Relaxed structures: IrLa on amorphous Al2O3

The learned potential PET-MAD made the oxide and the electrode by melting and quenching. DFT then relaxed the atoms toward forces of 0.1 eV/Å.

A periodic stack of oxide and electrode (Al58Ir24La23O87), relaxed in r2SCAN:
192
Lattice="10.5 0 0 0 10.5 0 0 0 27.3281" pbc="T T T"
Al 3.006 5.914 0.118
O 6.365 3.265 0.286
O 3.688 4.124 0.433
Al 0.575 0.516 0.513
O 9.14 4.602 0.459
O 6.423 5.749 0.478
O 4.224 1.257 0.589
Al 5.974 1.583 0.571
Al 3.044 2.555 0.83
O 1.916 9.818 0.834
Al 3.747 10.023 0.848
O 1.289 5.932 0.958
Al 1.258 7.862 1.041
Al 7.452 4.451 1.087
Al 5.913 7.414 1.102
O 9.939 8.111 1.323
O 4.207 6.723 1.395
Al 10.341 5.242 1.625
O 5.149 9.288 1.686
O 10.45 1.133 2.06
O 6.381 1.177 2.255
O 2.654 2.38 2.538
O 6.883 7.502 2.607
O 0.451 3.986 2.708
O 2.078 7.781 2.666
O 8.264 9.745 2.74
O 7.574 3.933 2.78
O 9.275 6.139 2.794
Al 6.467 9.886 2.796
Al 0.913 2.295 3.043
Al 3.516 6.717 3.041
Al 8.759 7.977 3.007
Al 6.751 2.457 3.43
Al 9.509 0.395 3.541
O 2.914 5.122 3.453
Al 3.454 3.462 3.764
Al 8.428 5.083 3.984
Al 1.177 8.146 4.112
O 8.139 1.639 4.214
Al 1.094 4.83 4.229
O 10.299 9.262 4.158
O 5.108 2.844 4.279
Al 6.371 7.338 4.352
O 6.128 9.308 4.447
O 0.438 1.36 4.465
O 4.486 7.206 4.531
O 1.992 3.353 4.845
O 8.187 7.59 4.752
O 9.841 4.518 4.931
O 6.888 5.455 4.859
O 1.014 6.508 4.873
O 2.179 8.883 5.248
Al 1.498 1.894 5.902
Al 3.491 7.998 5.942
Al 8.091 1.607 6.014
Al 5.014 2.416 6.105
Al 0.05 9.799 6.063
Al 6.055 9.827 6.135
O 9.119 0.267 6.291
O 6.316 1.134 6.269
O 3.407 1.674 6.312
Al 6.963 4.768 6.548
Al 8.384 7.648 6.531
O 8.198 3.342 6.641
Al 9.914 4.036 6.647
O 4.387 9.399 6.625
Al 0.879 6.756 6.685
O 10.163 8.135 6.729
O 1.377 0.256 6.788
O 5.462 3.906 6.945
O 0.481 2.743 7.062
O 7.12 8.782 7.056
O 2.575 7.05 7.179
Al 3.154 0.122 7.333
O 7.814 6.128 7.308
O 0.025 5.459 7.459
La 4.103 4.98 9.111
La 1.018 1.7 9.335
La 6.8 8.497 9.553
La 9.027 5.535 9.725
La 1.972 8.082 9.777
La 4.177 1.033 10.418
La 7.817 1.862 10.508
Ir 2.304 3.695 10.883
Ir 6.027 5.776 10.947
Ir 9.605 8.139 10.858
Ir 4.383 7.79 11.154
Ir 0.742 5.89 11.296
Ir 10.22 3.071 11.428
Ir 0.125 0.01 11.479
Ir 4.905 3.541 11.65
Ir 2.615 9.874 11.876
Ir 8.111 10.063 11.933
Ir 5.543 9.835 12.073
Ir 7.523 3.89 12.197
La 7.466 7.321 12.77
La 3.229 5.647 12.889
La 2.027 1.855 13.361
La 10.14 4.784 13.648
La 0.292 8.594 13.651
La 5.587 1.857 13.772
La 9.035 1.417 14.121
Ir 6.956 9.777 14.322
La 3.95 9.016 14.508
La 6.654 5.016 14.957
Ir 8.977 6.843 15.371
Ir 2.01 4.074 15.451
Ir 0.649 10.356 15.865
Ir 3.793 6.557 15.966
Ir 3.235 0.747 16.097
Ir 4.315 3.06 16.077
Ir 6.183 7.656 16.235
Ir 8.685 9.323 16.184
Ir 9.358 3.909 16.324
Ir 6.836 2.914 16.699
La 0.77 6.049 16.806
Ir 8.999 1.266 16.958
La 6.096 0.053 17.078
La 1.121 2.231 17.521
La 2.28 9.046 17.868
La 4.453 5.031 17.956
La 7.935 7.139 18.169
La 8.169 2.983 19.127
O 3.726 8.357 19.626
O 1.773 10.297 20.119
O 0.275 2.37 20.183
Al 0.919 6.622 20.353
O 6.699 7.451 20.363
Al 4.966 7.552 20.599
O 9.573 9.927 20.551
Al 0.295 0.637 20.686
O 1.787 5.029 20.783
O 4.625 5.681 20.789
O 6.363 2.847 20.86
O 9.649 6.989 21.141
Al 2.819 9.173 21.051
Al 6.099 4.581 21.259
Al 0.967 3.508 21.376
Al 7.852 6.787 21.547
O 1.924 7.644 21.603
Al 3.375 4.686 21.735
Al 9.593 8.694 21.72
O 4.57 8.743 21.868
O 2.603 3.006 21.966
O 7.299 0.577 22.277
Al 6.149 2.008 22.405
O 10.395 1.078 22.535
O 7.159 5.464 22.526
O 8.025 8.302 22.576
O 2.61 10.189 22.635
O 4.946 3.91 22.684
O 10.499 4.12 22.66
O 4.721 1.106 23.122
Al 8.724 1.393 23.112
Al 2.357 7.131 23.248
O 0.028 9.07 23.153
Al 3.257 2.11 23.349
O 3.215 5.622 23.252
Al 4.286 9.683 23.31
O 7.582 2.77 23.389
Al 7.324 9.68 23.373
Al 1.097 0.008 23.573
Al 7.403 4.442 23.993
Al 0.069 5.064 24.066
O 0.826 6.689 24.121
O 3.368 8.264 24.197
O 1.826 1.471 24.309
O 8.463 0.152 24.445
Al 4.328 4.734 24.378
O 5.875 9.436 24.356
Al 0.054 8.22 24.702
O 3.382 3.25 24.793
O 8.908 4.926 24.811
O 6.012 4.488 25.099
O 1.25 9.498 25.215
Al 1.816 2.734 25.52
O 0.699 4.109 25.509
O 9.339 7.866 25.809
Al 2.762 8.742 25.765
O 4.063 5.698 25.971
Al 8.445 0.792 26.091
O 9.076 2.346 26.075
Al 5.96 9.489 26.142
Al 9.531 3.96 26.178
O 4.208 9.48 26.513
O 6.729 0.56 26.648
Al 5.331 4.654 26.816
O 2.28 7.544 26.911
O 9.529 10.333 27.123
O 1.619 1.982 27.174
O 6.979 8.428 27.211
Al 8.88 8.607 27.27

A periodic stack of oxide and electrode (Al58Ir24La23O87), relaxed in r2SCAN:
192
Lattice="10.5 0 0 0 10.5 0 0 0 27.0329" pbc="T T T"
O 4.089 5.314 0.03
O 4.764 2.349 0.078
O 10.39 7.36 0.178
O 6.919 4.092 0.311
Al 5.922 8.56 0.349
O 5.988 10.272 0.295
Al 5.221 4.043 0.494
O 0.524 1.604 0.646
O 7.682 8.125 0.7
Al 0.758 3.383 0.786
Al 2.581 5.303 0.994
Al 5.851 1.242 1.102
O 4.503 8.195 1.306
O 0.653 9.521 1.337
Al 8.041 3.467 1.452
O 2.416 3.58 1.585
O 9.746 3.89 1.554
O 7.558 1.719 1.676
Al 0.499 7.811 1.918
O 1.932 6.642 1.979
Al 0.931 0.581 2.099
O 4.94 4.108 2.297
Al 7.86 7.763 2.422
O 9.417 6.904 2.55
O 4.903 1.441 2.609
Al 3.563 2.785 2.72
O 6.291 6.91 2.737
O 2.469 1.04 2.801
Al 8.315 0.653 2.913
O 7.824 4.53 2.912
Al 4.631 7.713 2.947
Al 6.173 5.135 3.059
Al 9.585 5.145 3.077
O 10.083 0.804 3.23
O 7.811 9.412 3.191
O 0.836 4.834 3.375
Al 3.917 0.309 3.554
Al 1.887 6.361 3.814
O 3.715 6.466 3.94
O 0.986 7.965 3.896
O 4.472 9.169 4.014
O 3.077 3.338 4.402
O 8.014 1.371 4.476
Al 1.394 3.849 4.757
O 6.054 5.308 4.776
O 9.383 5.382 4.97
Al 7.789 9.148 5.018
O 3.924 1.03 5.141
Al 9.953 1.022 5.091
O 7.709 7.479 5.244
O 0.036 2.776 5.326
Al 0.413 8.866 5.34
Al 7.667 5.782 5.428
O 1.692 5.492 5.529
Al 4.548 5.941 5.516
O 9.36 9.785 5.455
O 1.142 0.019 5.604
Al 7.065 1.321 5.949
Al 4.874 9.105 5.86
O 6.485 10.06 5.856
Al 4.011 2.746 5.967
Al 0.135 5.938 6.262
O 4.875 7.43 6.294
Al 2.676 0.52 6.351
O 5.78 2.399 6.517
Al 9.225 3.499 6.473
O 7.659 4.428 6.571
O 4.401 4.502 6.605
O 0.181 7.643 6.587
O 8.573 1.843 6.863
O 2.691 2.15 7.049
O 3.671 9.735 6.98
Al 6.088 4.034 7.432
O 10.223 4.65 7.41
La 9.699 8.829 8.663
La 7.336 1.651 9.327
La 1.507 2.191 9.304
La 4.24 9.303 9.344
La 3.721 5.449 9.352
La 9.172 5.105 9.68
Ir 6.311 4.65 9.757
Ir 7.191 9.495 10.136
Ir 1.397 9.795 10.178
Ir 6.119 7.096 10.55
Ir 0.244 7.47 10.744
Ir 3.284 1.024 10.988
Ir 2.986 7.434 11.135
Ir 4.809 3.006 11.17
Ir 10.122 3.25 11.391
Ir 7.374 2.932 11.658
La 9.808 0.296 11.787
La 5.951 0.269 12.386
La 8.122 7.622 12.494
La 1.19 5.859 12.68
La 5.009 5.263 12.827
Ir 5.057 8.102 12.95
La 2.129 2.431 13.124
La 2.41 9.402 13.149
Ir 8.363 1.55 13.749
La 8.972 4.184 13.967
Ir 0.119 0.462 14.841
Ir 0.22 8.341 14.912
La 5.747 2.571 15.017
Ir 4.825 10.176 14.988
Ir 2.843 4.264 15.117
Ir 8.642 6.907 15.337
Ir 6.207 7.889 15.393
Ir 6.561 5.327 15.486
Ir 0.642 5.747 15.724
La 3.547 7.044 15.722
Ir 0.627 2.949 15.822
La 8.018 10.034 15.764
Ir 3.134 1.596 16.02
Ir 2.06 9.668 16.351
La 9.216 4.265 17.424
La 0.321 7.602 17.689
La 4.571 10.137 17.668
La 0.722 1.001 17.785
La 3.396 3.834 17.807
Ir 6.235 4.418 17.829
La 6.436 6.775 18.79
O 8.928 2.878 19.784
Al 7.327 3.684 19.887
O 2.37 4.975 19.993
O 4.21 7.592 20.006
O 1.386 7.734 20.015
O 5.51 10.2 20.125
Al 2.727 6.652 20.354
O 1.039 2.262 20.586
Al 9.162 6.405 20.697
O 10.467 10.376 20.71
O 2.802 10.127 20.802
Al 9.696 1.768 20.933
O 7.655 5.301 20.94
Al 4.356 9.134 20.896
Al 1.266 9.199 20.906
O 8.539 8.056 21.027
O 8.151 0.596 21.092
Al 6.437 0.812 21.109
O 3.443 2.609 21.08
O 6.356 2.636 21.124
Al 1.936 3.738 21.115
Al 2.319 1.232 21.395
Al 8.998 9.622 21.552
Al 4.878 3.427 21.651
O 5.067 5.174 21.868
O 2.665 6.617 22.172
O 10.063 6.112 22.316
Al 6.804 5.369 22.461
O 4.581 8.544 22.542
O 9.81 2.348 22.617
O 1.008 8.745 22.604
O 5.707 0.488 22.689
O 1.937 3.817 22.916
Al 4.381 6.68 22.851
Al 1.051 6.986 22.871
O 1.679 0.978 23
O 9.306 9.962 23.303
O 6.211 6.738 23.363
O 4.843 3.154 23.471
O 7.939 4.576 23.566
Al 0.581 10.191 23.743
Al 8.729 2.98 23.849
Al 5.789 1.724 23.95
Al 0.876 2.528 23.925
Al 5.071 9.658 23.936
Al 9.549 5.546 24.031
Al 3.318 4.001 24.096
O 7.563 1.676 24.4
O 3.858 5.716 24.374
O 0.641 6.386 24.491
O 6.822 9.283 24.507
O 10.095 3.857 24.61
Al 6.926 7.499 24.736
Al 8.245 10.429 24.656
O 4.686 0.735 24.882
O 0.145 1.173 24.924
O 4.042 8.614 25.024
O 8.586 7.026 25.091
O 2.595 2.792 25.175
O 1.042 9.312 25.243
Al 4.139 6.738 25.862
Al 3.555 1.514 26.004
Al 2.63 9.056 25.959
O 5.844 7.243 26.111
O 9.143 9.884 26.121
Al 0.977 6.479 26.178
Al 0.456 0.198 26.418
O 2.515 7.299 26.432
Al 8.998 8.139 26.522
O 2.55 0.211 26.612
O 1.226 4.899 26.918

A periodic stack of oxide and electrode (Al58Ir24La23O87), relaxed in r2SCAN:
192
Lattice="10.5 0 0 0 10.5 0 0 0 27.6133" pbc="T T T"
O 4.499 2.971 0.09
Al 1.424 8.414 0.131
Al 3.595 1.435 0.161
O 5.493 7.763 0.313
O 7.843 9.797 0.274
Al 9.282 5.508 0.437
O 4.94 0.173 0.493
O 8.741 3.787 0.595
Al 2.033 5.804 0.595
Al 6.065 3.456 0.719
Al 4.265 9.036 0.674
O 8.113 6.612 0.908
Al 6.605 0.312 1.025
O 7.031 2.01 1.001
O 9.76 0.961 1.088
Al 9.55 9.738 1.117
O 0.348 5.414 1.21
O 2.379 7.359 1.44
Al 6.516 6.746 1.454
O 1.014 9.647 1.506
Al 1.116 1.184 1.639
O 5.69 5.049 1.583
Al 8.889 2.368 1.707
O 2.965 1.566 2.023
O 2.566 4.79 2.134
O 0.333 2.757 2.293
O 3.927 9.173 2.427
Al 0.881 4.4 2.591
Al 4.233 5.023 2.684
O 6.616 10.203 2.702
O 9.355 9.122 2.831
O 6.668 7.628 2.934
Al 3.056 7.745 3.023
O 8.235 2.294 3.296
Al 0.587 9.455 3.253
O 0.763 0.646 3.535
O 4.294 6.573 3.485
Al 3.584 2.187 3.566
Al 5.035 9.915 3.602
Al 7.752 9.062 3.672
O 4.579 3.714 3.783
O 4.988 1.138 3.997
O 1.626 8.221 4.026
Al 6.916 1.543 4.166
Al 0.368 2.278 4.21
O 0.075 4.274 4.156
O 2.171 2.749 4.544
Al 5.9 7.246 4.507
O 7.773 0.101 4.845
O 5.069 8.752 4.865
O 7.719 7.929 5.06
O 6.622 2.787 5.441
O 2.138 5.771 5.387
Al 5.324 4.005 5.467
O 6.072 5.701 5.476
Al 1.46 7.344 5.631
Al 10.304 4.967 5.736
O 10.024 1.823 5.764
Al 2.432 4.089 5.805
O 10.257 6.771 5.862
Al 8.864 0.494 6.157
O 8.688 4.503 6.295
Al 8.904 7.864 6.323
O 3.966 3.764 6.491
O 9.654 9.461 6.631
O 0.915 3.921 6.772
Al 7.318 5.567 6.791
Al 7.71 3.042 6.861
O 1.823 8.459 6.902
O 7.962 1.384 7.398
Al 0.267 2.288 7.485
O 7.983 6.98 7.53
O 1.234 0.781 7.622
O 6.631 4.216 7.692
Al 0.693 9.565 7.803
La 3.578 7.99 8.721
La 3.121 1.444 9.193
La 0.539 4.975 9.496
La 7.187 0.962 9.784
La 5.573 4.519 9.948
La 7.857 7.603 9.931
Ir 2.791 6.16 10.707
Ir 4.149 9.914 10.87
Ir 2.815 3.401 11.037
Ir 5.181 7.2 11.041
La 0.889 8.574 11.138
La 10.488 1.929 11.257
Ir 7.941 3.437 11.356
Ir 9.297 5.651 11.603
Ir 6.392 9.276 12.107
Ir 8.154 0.599 12.245
Ir 2.322 0.724 12.246
Ir 8.85 8.429 12.365
La 5.185 2.05 12.665
Ir 4.389 5.139 12.856
La 6.956 5.995 13.222
La 3.581 8.332 13.244
La 1.617 4.868 13.296
Ir 10.037 6.752 13.946
Ir 0.758 2.37 14.266
La 8.493 2.822 14.303
La 10.302 10.057 14.309
Ir 1.569 7.71 15.061
La 6.675 9.534 15.148
Ir 4.943 3.751 15.246
La 2.907 1.144 15.252
Ir 10.155 4.636 15.818
La 4.352 6.258 15.952
Ir 8.504 6.721 15.953
Ir 2.262 3.941 16.219
Ir 6.446 2.016 16.282
Ir 3.337 8.824 16.606
Ir 8.548 0.612 16.746
Ir 0.751 9.607 16.917
Ir 4.816 0.321 17.216
Ir 8.834 8.661 17.356
La 7.723 4.629 17.47
La 0.135 2.069 17.617
La 0.893 6.34 17.625
La 3.992 2.995 18.162
La 6.83 10.165 18.975
La 2.459 9.701 19.151
O 9.11 5.663 19.43
Al 9.068 7.486 19.468
O 10.087 2.649 19.996
O 0.23 7.952 20.029
O 1.156 4.944 20.211
Al 9.98 4.411 20.285
O 4.066 3.901 20.619
O 2.78 1.138 20.729
O 8.084 8.1 20.934
O 8.41 0.531 20.991
O 6.449 5.897 21.311
Al 9.118 2.079 21.361
Al 3.135 2.664 21.47
O 8.693 3.872 21.58
Al 2.065 5.327 21.62
Al 0.849 8.106 21.616
O 2.521 8.593 21.609
Al 4.96 5.013 21.653
Al 4.109 0.259 21.775
Al 8.636 9.544 21.855
O 3.615 6.09 22.098
Al 6.949 7.457 22.23
Al 7.473 4.834 22.359
O 0.965 6.518 22.42
O 2.149 3.728 22.513
O 10.265 9.206 22.587
O 4.179 1.906 22.662
O 6.004 3.94 22.844
Al 3.616 7.867 22.826
O 5.387 7.903 22.885
O 7.443 9.209 23.108
O 9.395 1.787 23.167
O 7.813 6.261 23.383
O 3.974 9.92 23.427
Al 5.768 9.556 23.693
Al 5.35 2.529 23.776
O 9.997 4.716 23.99
Al 0.604 6.056 24.059
O 6.491 1.184 24.155
Al 10.096 3.027 24.287
Al 2.52 3.673 24.264
Al 8.226 1.104 24.441
Al 10.449 9.237 24.376
O 2.962 7.846 24.538
O 2.088 5.327 24.639
O 10.121 7.447 24.668
O 1.238 2.55 24.858
O 4.192 3.47 24.853
Al 8.612 6.479 24.946
O 1.341 10.069 25.042
O 9.008 10.109 25.124
Al 3.41 9.581 25.245
O 5.291 9.106 25.405
O 8.784 2.523 25.457
O 4.837 6.173 25.704
Al 2.954 6.464 25.735
Al 1.744 1.111 25.823
O 7.569 7.658 25.825
O 3.481 0.848 25.883
Al 5.791 7.585 26.129
O 8.961 5.334 26.262
Al 4.632 4.377 26.37
Al 8.159 3.768 26.513
Al 8.53 9.001 26.48
O 6.449 4.073 26.665
O 1.513 6.893 26.789
O 3.151 5.097 27.049
O 2.995 9.046 27.068
O 10.085 8.732 27.322
O 1.72 1.436 27.544
